Relaxed structures from a DFT study of these cases:
- an N vacancy with added H near the interface of Si3N4 on Si(001)
- an N vacancy near the interface of Si3N4 on Si(001)

They can include metastable forms and reference structures, such as a clean host or a free molecule. Learned potentials proposed many of the starting structures, and made any amorphous part.

A periodic cell (H19N71Si163), relaxed in r2SCAN:
253
Lattice="11.5491 0 0 0 11.5491 0 0.5542 0.4135 28.1478" pbc="T T T"
N 6.861 3.51 0.034
Si 6.569 8.926 0.044
N 11.406 4.998 0.072
N 6.572 10.616 0.129
H 0.112 5.964 0.243
N 4.038 3.918 0.465
N 4.166 0.2 0.574
Si 9.721 0.44 0.799
Si 9.931 4.536 0.971
Si 9.719 8.447 0.982
Si 2.478 3.448 1.14
Si 5.64 3.789 1.218
Si 2.556 11.509 1.242
Si 2.808 7.727 1.332
Si 5.655 11.401 1.415
Si 5.205 7.829 1.549
Si 9.965 2.362 2.219
Si 2.119 5.665 2.344
Si 9.766 6.374 2.371
Si 5.878 5.806 2.511
Si 9.623 10.198 2.483
Si 5.987 1.915 2.584
Si 2.158 9.639 2.585
Si 2.262 1.806 2.707
Si 5.712 9.674 2.936
Si 8.028 2.181 3.73
Si 0.177 6.069 3.704
Si 0.195 2.167 3.793
Si 7.865 6.064 3.773
Si 0.09 9.9 3.771
Si 3.956 5.789 3.891
Si 7.817 9.865 3.958
Si 4.137 1.954 4.06
Si 3.833 9.754 4.225
Si 0.166 4.132 5.121
Si 7.914 4.102 5.126
Si 0.15 7.946 5.146
Si 0.15 0.247 5.195
Si 7.879 0.293 5.227
Si 7.84 7.906 5.245
Si 4.032 3.953 5.313
Si 3.934 7.722 5.324
Si 3.987 0.148 5.495
Si 9.808 4.1 6.534
Si 9.793 0.218 6.601
Si 2.045 4.069 6.575
Si 6.004 4.074 6.576
Si 2.003 7.883 6.618
Si 5.913 7.877 6.603
Si 9.791 7.896 6.562
Si 1.994 0.239 6.689
Si 5.993 0.227 6.682
Si 9.787 2.187 7.924
Si 2.014 2.191 7.991
Si 5.953 2.184 7.986
Si 2.029 5.977 7.972
Si 5.945 5.984 7.976
Si 9.783 5.998 7.958
Si 2.043 9.811 7.976
Si 5.946 9.804 7.972
Si 9.785 9.816 7.953
Si 3.982 2.203 9.299
Si 7.882 2.195 9.325
Si 3.982 6.02 9.301
Si 7.855 6.027 9.344
Si 3.993 9.836 9.306
Si 7.858 9.811 9.333
Si 11.66 2.2 9.356
Si 11.685 5.995 9.354
Si 11.693 9.806 9.355
Si 3.982 0.241 10.609
Si 7.855 0.235 10.626
Si 11.687 0.232 10.64
Si 3.966 4.123 10.679
Si 7.842 4.119 10.709
Si 11.681 4.116 10.745
Si 3.983 7.923 10.709
Si 7.84 7.931 10.76
Si 11.699 7.894 10.759
Si 5.907 0.28 11.947
Si 9.769 0.191 11.983
Si 2.071 0.276 11.978
Si 5.88 4.132 12.041
Si 2.078 4.146 12.092
Si 9.751 4.147 12.081
Si 2.088 7.931 12.137
Si 5.879 7.945 12.118
Si 9.77 7.915 12.125
Si 9.753 2.137 13.261
Si 5.831 2.179 13.338
Si 2.104 2.181 13.367
Si 9.8 9.874 13.434
Si 2.04 9.951 13.381
Si 5.89 9.973 13.363
Si 5.878 5.994 13.501
Si 9.74 6.023 13.544
Si 2.112 6.013 13.573
Si 7.81 2.066 14.539
Si 11.668 2.14 14.584
Si 7.823 9.808 14.699
Si 3.947 10.177 14.708
Si 3.971 2.273 14.827
Si 11.726 9.952 14.836
Si 7.773 5.911 14.902
Si 11.69 6.065 14.895
Si 4.048 6.027 15.021
Si 4.094 8.256 15.95
Si 11.65 3.982 16
Si 7.775 11.773 15.953
Si 11.624 0.403 16.148
Si 7.853 3.802 16.065
Si 7.724 7.919 16.148
Si 11.793 8.04 16.23
Si 3.809 0.463 16.324
Si 4.043 4.014 16.471
H 9.557 9.806 17.174
Si 9.611 0.743 17.327
Si 9.792 3.218 17.254
Si 9.702 8.312 17.299
Si 2.327 8.491 17.385
Si 5.923 11.756 17.396
Si 1.872 3.616 17.458
Si 5.849 8.553 17.469
Si 6.172 3.272 17.641
Si 1.725 1.2 17.681
N 5.963 10.171 18.189
N 2.2 10.007 18.299
H 3.128 10.41 18.411
N 6.259 1.59 18.451
N 2.718 7.25 18.54
N 5.603 7.378 18.728
H 6.38 6.733 18.85
N 9.816 4.01 18.855
N 1.351 4.519 18.924
H 11.539 7.075 18.936
H 6.688 10.138 18.916
N 6.673 4.341 18.966
Si 4.157 6.76 19.405
N 11.155 9.847 19.361
Si 9.918 11.098 19.408
N 4.044 5.027 19.451
Si 1.322 7.197 19.567
Si 9.852 8.649 19.598
Si 8.252 4.05 19.673
Si 11.36 4.17 19.719
Si 1.263 10.039 19.784
Si 0.717 1.163 20.07
N 8.766 9.988 20.105
Si 6.44 1.665 20.214
Si 5.404 4.266 20.213
Si 2.491 4.813 20.266
N 10.618 0.7 20.41
H 10.021 1.486 20.65
N 7.855 2.589 20.599
N 0.506 2.794 20.576
N 1.564 8.611 20.578
N 5.139 2.672 20.727
N 1.629 11.404 20.84
N 1.749 6.229 20.86
H 4.023 10.122 20.913
N 9.356 7.696 20.983
H 6.157 8.617 21.031
N 8.427 5.007 21.099
N 10.989 4.965 21.249
N 4.145 7.115 21.179
N 6.024 0.511 21.491
Si 2.558 7.64 21.547
H 6.536 5.775 21.626
Si 8.387 9.147 21.595
N 5.808 5.074 21.684
Si 9.652 6.084 21.685
N 6.658 9.158 21.736
N 3.123 4.295 21.813
N 4.032 10.324 21.913
Si 11.283 3.386 21.998
Si 8.332 3.54 21.989
Si 4.916 1.737 22.16
Si 4.297 5.652 22.213
Si 5.744 10.519 22.291
Si 2.691 11.391 22.257
N 3.205 1.498 22.364
N 9.809 2.709 22.372
H 11.62 8.699 22.484
Si 2.538 3.031 22.833
H 11.05 11.492 22.802
N 11.333 7.919 23.065
N 2.433 8.027 23.132
N 0.848 2.954 23.183
N 8.992 9.482 23.23
N 9.326 6.357 23.421
N 8.022 3.753 23.701
N 5.467 1.983 23.817
Si 9.843 8.03 23.84
N 2.133 10.781 23.837
N 10.919 11.463 23.814
N 8.246 0.889 23.853
Si 9.13 2.357 23.897
N 4.232 5.894 23.915
Si 1.125 7.378 23.952
N 6.082 10.772 24.002
N 1.377 5.733 24.076
H 4.467 7.877 24.246
Si 9.254 11.026 24.178
Si 2.694 9.188 24.339
Si 6.613 0.832 24.445
N 3.096 3.47 24.374
H 0.609 5.213 24.487
Si 8.413 5.272 24.474
Si 2.841 5.147 24.736
N 4.328 8.769 24.712
Si 12.006 2.693 24.819
Si 0.824 11.488 24.782
N 7.064 6.252 24.879
Si 5.514 5.593 25.013
N 10.301 2.46 25.064
Si 4.488 2.747 25.068
Si 5.582 9.726 25.291
N 1.425 8.376 25.35
N 1.312 1.441 25.529
N 10.114 8.351 25.565
N 5.254 4.094 25.79
N 11.966 4.039 25.878
N 8.831 10.795 25.858
N 9.127 4.828 26.011
N 6.596 0.968 26.186
Si 10.329 3.673 26.243
N 11.911 10.669 26.157
N 3.942 1.689 26.314
N 6.999 8.801 26.282
Si 11.682 8.992 26.278
Si 6.786 7.035 26.436
Si 8.836 9.185 26.36
N 2.826 5.298 26.474
N 4.773 10.539 26.526
N 5.211 6.477 26.561
Si 2.321 1.683 26.936
Si 5.054 0.595 27.002
H 4.056 9.999 26.993
Si 8.022 11.905 27.031
Si 1.425 4.539 27.142
Si 4.453 5.027 27.063
H 10.308 3.227 27.633
Si 8.596 5.046 27.676
N 7.811 6.55 27.681
Si 12.011 11.046 27.833
N 9.051 1.308 27.89
N 2.066 3.152 27.93
H 2.984 8.331 28.049
N 11.612 9.217 28.046
N 2.05 11.857 27.999
H 7.744 2.953 28.128
H 8.397 7.281 28.072
N 8.849 8.971 28.071

A periodic cell (H19N71Si163), relaxed in r2SCAN:
253
Lattice="11.5491 0 0 0 11.5491 0 0.5542 0.4135 28.1478" pbc="T T T"
N 6.843 3.514 0.019
Si 6.559 8.934 0.048
N 11.388 5.011 0.061
N 6.557 10.623 0.121
H 0.09 5.977 0.234
N 4.025 3.923 0.451
N 4.153 0.209 0.563
Si 9.707 0.443 0.797
Si 9.919 4.538 0.967
Si 9.71 8.444 0.98
Si 2.465 3.458 1.135
Si 5.626 3.792 1.207
Si 2.545 11.514 1.234
Si 2.809 7.729 1.327
Si 5.642 11.408 1.407
Si 5.204 7.83 1.55
Si 9.963 2.361 2.214
Si 2.119 5.667 2.339
Si 9.764 6.372 2.37
Si 5.878 5.803 2.505
Si 9.622 10.196 2.48
Si 5.984 1.916 2.574
Si 2.16 9.641 2.58
Si 2.262 1.808 2.698
Si 5.713 9.679 2.93
Si 8.029 2.171 3.723
Si 0.181 6.063 3.699
Si 0.198 2.157 3.786
Si 7.867 6.053 3.77
Si 0.094 9.894 3.767
Si 3.96 5.78 3.886
Si 7.82 9.857 3.956
Si 4.139 1.943 4.053
Si 3.838 9.746 4.222
Si 0.182 4.121 5.111
Si 7.927 4.089 5.12
Si 0.164 7.937 5.14
Si 0.164 0.237 5.192
Si 7.891 0.283 5.225
Si 7.851 7.894 5.241
Si 4.046 3.941 5.304
Si 3.948 7.711 5.319
Si 4.003 0.137 5.493
Si 9.828 4.081 6.519
Si 9.81 0.204 6.598
Si 2.062 4.053 6.567
Si 6.019 4.054 6.567
Si 2.02 7.866 6.613
Si 5.93 7.857 6.601
Si 9.809 7.879 6.554
Si 2.011 0.224 6.687
Si 6.012 0.21 6.685
Si 9.816 2.175 7.918
Si 9.815 5.974 7.942
Si 9.812 9.795 7.946
Si 2.04 2.175 7.988
Si 5.98 2.171 7.985
Si 2.056 5.956 7.966
Si 5.971 5.958 7.97
Si 2.069 9.791 7.973
Si 5.976 9.781 7.973
Si 4.01 2.184 9.297
Si 7.916 2.183 9.32
Si 4.01 5.991 9.297
Si 7.893 5.987 9.325
Si 11.714 5.966 9.346
Si 4.022 9.808 9.303
Si 7.894 9.778 9.333
Si 11.69 2.182 9.353
Si 11.72 9.779 9.351
Si 4.021 0.217 10.598
Si 7.901 0.217 10.605
Si 11.724 0.208 10.63
Si 4.002 4.1 10.685
Si 7.887 4.1 10.722
Si 11.721 4.094 10.747
Si 4.021 7.891 10.705
Si 7.892 7.873 10.743
Si 11.736 7.86 10.751
Si 5.958 0.259 11.92
Si 2.111 0.246 11.965
Si 5.92 4.114 12.047
Si 9.809 11.713 11.971
Si 2.116 4.119 12.103
Si 9.806 4.115 12.1
Si 9.815 7.85 12.123
Si 2.125 7.89 12.131
Si 5.937 7.891 12.093
Si 9.814 2.098 13.271
Si 5.884 2.151 13.322
Si 5.984 9.924 13.293
Si 2.154 2.143 13.363
Si 9.828 9.824 13.39
Si 2.09 9.913 13.357
Si 5.906 5.971 13.527
Si 2.156 5.984 13.594
Si 9.819 5.976 13.591
Si 7.862 2.04 14.531
Si 11.732 2.076 14.603
Si 4.061 10.11 14.601
Si 7.879 9.792 14.69
Si 4.031 2.222 14.806
Si 11.741 9.889 14.776
Si 7.821 5.885 14.903
Si 11.779 6.004 14.981
Si 4.068 6.011 15.072
Si 4.137 8.287 15.969
Si 7.849 11.761 15.961
Si 11.648 0.293 16.117
Si 7.888 3.777 16.056
Si 11.755 3.867 16.075
Si 7.772 7.9 16.134
Si 3.925 0.338 16.198
Si 0.324 8.055 16.256
Si 4.058 3.936 16.49
H 9.587 9.796 17.186
Si 9.821 3.199 17.256
Si 9.75 8.302 17.281
Si 9.678 0.728 17.359
Si 2.404 8.774 17.424
Si 5.986 11.733 17.368
Si 5.916 8.567 17.47
Si 1.898 0.499 17.623
Si 6.189 3.262 17.62
Si 1.954 3.361 17.572
N 6.062 10.17 18.18
N 2.135 10.344 18.321
N 6.267 1.586 18.433
N 2.803 7.461 18.53
N 9.801 4.039 18.836
H 6.41 6.709 18.816
H 11.61 7.121 18.827
N 5.676 7.411 18.753
N 1.382 4.432 18.944
N 6.673 4.351 18.946
H 6.811 10.135 18.885
N 4.048 5.115 19.427
Si 4.198 6.851 19.401
Si 1.365 7.309 19.486
N 11.056 9.86 19.463
Si 9.802 11.096 19.485
Si 9.779 8.632 19.592
Si 8.247 4.064 19.664
Si 11.345 4.166 19.701
Si 1.173 10.129 19.739
Si 0.425 1.102 20.075
N 8.636 9.935 20.065
Si 6.422 1.686 20.186
Si 5.392 4.307 20.178
Si 2.496 4.886 20.226
N 11.883 2.735 20.537
N 1.589 8.709 20.508
N 7.833 2.607 20.599
N 10.393 0.588 20.679
N 5.122 2.707 20.699
N 1.748 6.316 20.777
H 3.96 10.224 20.907
H 9.807 1.375 20.952
N 9.309 7.693 20.992
H 6.111 8.652 21.025
N 8.415 5.018 21.097
N 10.991 4.981 21.236
N 4.142 7.176 21.183
N 1.357 11.348 21.168
N 6.004 0.537 21.476
Si 2.55 7.718 21.504
H 6.518 5.804 21.611
Si 8.328 9.134 21.596
N 5.787 5.105 21.662
Si 9.64 6.09 21.683
H 0.576 10.991 21.731
N 3.086 4.348 21.782
N 6.603 9.159 21.762
N 4.002 10.377 21.916
Si 11.23 3.397 21.979
Si 8.285 3.563 21.994
Si 4.912 1.776 22.136
Si 4.279 5.699 22.193
N 3.192 1.536 22.329
Si 5.725 10.548 22.285
N 9.761 2.749 22.4
H 11.569 8.687 22.426
Si 2.72 11.433 22.391
Si 2.511 3.076 22.797
H 10.912 11.793 22.86
N 11.3 7.933 23.045
N 0.821 2.961 23.149
N 2.392 8.093 23.097
N 8.958 9.492 23.225
N 9.311 6.361 23.422
N 7.966 3.776 23.711
N 5.441 1.999 23.804
Si 9.814 8.04 23.831
N 10.893 11.492 23.836
N 8.224 0.909 23.858
Si 9.083 2.393 23.918
N 4.213 5.921 23.9
Si 1.104 7.405 23.918
N 2.152 10.82 23.926
N 1.369 5.761 24.042
N 6.057 10.794 23.998
H 4.46 7.895 24.218
Si 9.222 11.036 24.182
N 3.072 3.492 24.344
Si 6.588 0.851 24.443
H 0.594 5.245 24.447
Si 2.679 9.193 24.361
Si 8.388 5.291 24.477
Si 2.823 5.171 24.72
N 4.315 8.775 24.703
Si 11.985 2.724 24.799
Si 0.794 11.519 24.814
N 7.043 6.276 24.876
Si 5.492 5.616 25.002
N 10.281 2.493 25.058
Si 4.46 2.767 25.051
N 1.401 8.382 25.337
Si 5.566 9.738 25.287
N 1.278 1.474 25.534
N 10.096 8.363 25.555
N 5.228 4.112 25.77
N 11.954 4.074 25.853
N 8.801 10.801 25.855
N 9.109 4.848 26.01
N 6.575 0.986 26.183
Si 10.321 3.704 26.237
N 11.875 10.675 26.163
N 3.917 1.706 26.299
N 6.981 8.812 26.28
Si 11.661 8.995 26.276
Si 6.765 7.048 26.438
Si 8.816 9.19 26.358
N 2.809 5.313 26.458
N 4.75 10.555 26.513
N 5.19 6.491 26.555
Si 2.299 1.702 26.936
Si 5.032 0.612 26.991
H 4.057 10.007 27.007
Si 8.002 11.916 27.027
Si 1.409 4.558 27.13
Si 4.434 5.038 27.053
H 10.316 3.243 27.623
Si 8.577 5.056 27.677
N 7.789 6.558 27.681
Si 11.993 11.047 27.839
N 9.042 1.313 27.881
N 2.047 3.17 27.922
H 2.988 8.333 28.043
N 11.604 9.211 28.042
N 2.032 11.868 27.991
H 7.731 2.959 28.114
H 8.375 7.288 28.076
N 8.839 8.977 28.067

A periodic cell (H19N71Si163, charge +2), relaxed in HSE06:
253
Lattice="11.5491 0 0 0 11.5491 0 0.5542 0.4135 28.1478" pbc="T T T"
N 6.848 3.522 0.029
N 11.392 4.992 0.091
Si 6.552 8.938 0.052
N 6.537 10.625 0.12
H 0.079 5.964 0.245
N 4.031 3.933 0.473
N 4.151 0.21 0.577
Si 9.7 0.435 0.811
Si 9.919 4.531 0.987
Si 9.703 8.449 0.982
Si 2.477 3.456 1.152
Si 5.634 3.795 1.22
Si 2.814 7.724 1.348
Si 2.547 11.514 1.25
Si 5.638 11.406 1.418
Si 5.206 7.826 1.565
Si 9.961 2.353 2.22
Si 2.122 5.661 2.346
Si 9.765 6.374 2.375
Si 5.884 5.801 2.514
Si 9.623 10.194 2.489
Si 5.987 1.913 2.578
Si 2.167 9.637 2.591
Si 2.266 1.803 2.711
Si 5.715 9.675 2.938
Si 8.032 2.163 3.723
Si 0.183 6.058 3.699
Si 0.199 2.151 3.787
Si 7.872 6.049 3.774
Si 0.098 9.888 3.767
Si 3.964 5.775 3.887
Si 7.822 9.851 3.961
Si 4.146 1.937 4.058
Si 3.841 9.741 4.23
Si 0.184 4.115 5.105
Si 7.93 4.081 5.114
Si 0.168 7.932 5.137
Si 0.166 0.231 5.188
Si 7.895 0.279 5.222
Si 7.855 7.889 5.241
Si 4.049 3.934 5.301
Si 3.953 7.704 5.317
Si 4.007 0.133 5.495
Si 9.832 4.068 6.508
Si 9.813 7.871 6.548
Si 9.813 0.194 6.591
Si 2.064 4.043 6.557
Si 6.024 4.044 6.556
Si 2.023 7.859 6.608
Si 5.934 7.85 6.597
Si 2.012 0.217 6.681
Si 6.016 0.203 6.677
Si 9.818 2.164 7.906
Si 9.82 5.959 7.923
Si 9.812 9.788 7.937
Si 2.042 2.168 7.979
Si 5.983 2.162 7.973
Si 2.06 5.945 7.952
Si 5.977 5.944 7.954
Si 2.072 9.784 7.963
Si 5.979 9.777 7.962
Si 4.014 2.172 9.283
Si 7.918 2.169 9.303
Si 11.69 2.17 9.338
Si 4.017 5.978 9.276
Si 7.901 5.963 9.299
Si 11.716 5.951 9.324
Si 4.026 9.8 9.289
Si 7.894 9.776 9.322
Si 11.721 9.771 9.336
Si 4.027 0.207 10.584
Si 7.905 0.215 10.6
Si 11.723 0.199 10.616
Si 4.012 4.088 10.665
Si 7.893 4.079 10.7
Si 11.72 4.081 10.726
Si 11.732 7.844 10.721
Si 4.029 7.877 10.678
Si 7.892 7.853 10.698
Si 2.112 0.23 11.942
Si 5.959 0.247 11.913
Si 5.93 4.097 12.026
Si 9.815 11.707 11.968
Si 2.12 4.108 12.07
Si 9.807 4.092 12.079
Si 9.802 7.839 12.076
Si 2.125 7.875 12.087
Si 5.952 7.866 12.054
Si 2.161 2.136 13.331
Si 5.899 2.146 13.314
Si 9.828 2.091 13.281
Si 2.086 9.888 13.318
Si 6.024 9.887 13.253
Si 9.817 9.798 13.355
Si 2.147 5.972 13.548
Si 5.925 5.955 13.497
Si 9.774 5.969 13.534
Si 7.872 2.028 14.535
Si 4.086 10.023 14.515
Si 11.769 2.062 14.606
Si 7.892 9.768 14.686
Si 11.729 9.841 14.72
Si 4.022 2.213 14.784
Si 7.817 5.882 14.905
Si 11.737 6.034 14.882
Si 4.065 6.025 15.009
Si 11.628 3.924 16.008
Si 4.134 8.259 15.964
Si 7.904 11.743 15.955
Si 4.093 0.252 16.063
Si 7.864 3.764 16.056
Si 7.772 7.892 16.146
Si 11.694 11.781 16.064
Si 11.837 8.016 16.221
Si 4.128 3.962 16.45
H 9.622 9.819 17.184
Si 9.739 0.717 17.338
Si 9.782 3.181 17.279
Si 9.749 8.318 17.291
Si 2.119 11.649 17.33
Si 1.905 4.077 17.421
Si 2.349 8.62 17.391
Si 6.064 11.705 17.387
Si 5.906 8.545 17.469
Si 6.202 3.23 17.658
N 6.083 10.144 18.182
H 2.085 1.248 18.321
N 2.104 10.17 18.28
N 6.27 1.57 18.456
N 2.742 7.363 18.536
N 5.627 7.382 18.733
N 9.777 3.999 18.867
H 6.384 6.718 18.856
H 11.579 7.174 18.892
H 6.817 10.091 18.899
N 6.647 4.329 18.968
N 1.332 4.464 18.989
N 4.008 5.08 19.437
Si 4.17 6.818 19.413
N 11.078 9.907 19.493
Si 9.812 11.097 19.46
Si 1.344 7.32 19.553
Si 9.794 8.657 19.602
Si 8.213 4.058 19.7
Si 11.277 4.177 19.744
Si 1.198 10.123 19.784
N 8.652 9.959 20.054
Si 6.402 1.684 20.225
Si 5.362 4.284 20.203
Si 2.492 4.897 20.302
N 1.624 8.718 20.546
N 10.28 0.684 20.642
N 7.822 2.61 20.64
N 11.935 2.798 20.621
N 5.096 2.692 20.717
Si 11.862 1.157 20.755
H 9.633 1.466 20.79
N 1.733 6.32 20.831
H 3.997 10.296 20.863
N 1.456 11.482 20.933
N 9.296 7.724 20.987
H 6.106 8.664 21.035
N 8.398 5.038 21.105
N 10.963 5.036 21.238
N 4.141 7.149 21.183
N 5.984 0.542 21.498
Si 2.572 7.718 21.544
H 6.511 5.787 21.602
Si 8.325 9.165 21.6
N 5.777 5.095 21.664
Si 9.6 6.137 21.704
N 6.603 9.191 21.749
N 3.087 4.345 21.82
N 3.979 10.388 21.879
Si 8.272 3.595 22.029
Si 11.227 3.522 22.067
Si 4.89 1.768 22.172
Si 4.286 5.692 22.229
Si 5.702 10.554 22.306
Si 2.673 11.439 22.319
N 3.168 1.543 22.365
N 9.773 2.811 22.412
H 11.592 8.699 22.474
Si 2.518 3.077 22.851
H 11.072 11.198 22.873
N 11.299 7.916 23.043
N 2.399 8.063 23.127
N 0.819 2.973 23.177
N 8.975 9.518 23.207
N 9.286 6.389 23.427
N 7.969 3.788 23.732
N 5.434 2.006 23.82
Si 9.816 8.064 23.838
N 2.099 10.807 23.849
N 10.896 11.461 23.834
N 8.221 0.928 23.858
Si 9.09 2.402 23.93
N 4.216 5.922 23.922
Si 1.096 7.395 23.945
N 6.052 10.799 24.006
N 1.359 5.751 24.091
Si 9.215 11.055 24.188
H 4.434 7.901 24.257
N 3.073 3.498 24.383
Si 2.661 9.207 24.357
Si 6.585 0.857 24.457
Si 8.386 5.305 24.505
H 0.616 5.255 24.581
N 4.3 8.805 24.697
Si 11.991 2.717 24.838
Si 2.829 5.177 24.759
Si 0.797 11.511 24.819
N 7.039 6.278 24.898
Si 5.492 5.619 25.034
N 10.287 2.488 25.07
Si 4.463 2.766 25.086
N 1.384 8.402 25.334
Si 5.562 9.745 25.304
N 1.296 1.462 25.534
N 10.088 8.391 25.551
N 5.22 4.12 25.793
N 11.954 4.063 25.886
N 8.785 10.814 25.851
N 9.12 4.857 26.02
N 6.571 0.991 26.19
N 11.9 10.687 26.183
N 3.92 1.699 26.317
Si 10.315 3.698 26.261
N 6.974 8.82 26.284
Si 11.651 9.016 26.285
Si 8.806 9.207 26.363
N 2.807 5.321 26.489
Si 6.764 7.057 26.457
N 4.743 10.557 26.525
N 5.187 6.496 26.568
Si 5.036 0.607 27.013
Si 2.307 1.694 26.958
H 4.056 10.007 27.021
Si 7.994 11.919 27.041
Si 4.432 5.044 27.081
Si 1.415 4.548 27.163
H 10.284 3.221 27.642
Si 8.58 5.064 27.692
N 7.795 6.568 27.69
N 9.04 1.302 27.893
N 2.063 3.163 27.937
Si 11.996 11.05 27.862
N 11.592 9.221 28.044
N 2.03 11.869 28.012
H 7.735 2.968 28.124
H 8.378 7.3 28.082
H 2.995 8.33 28.065
N 8.832 8.988 28.067
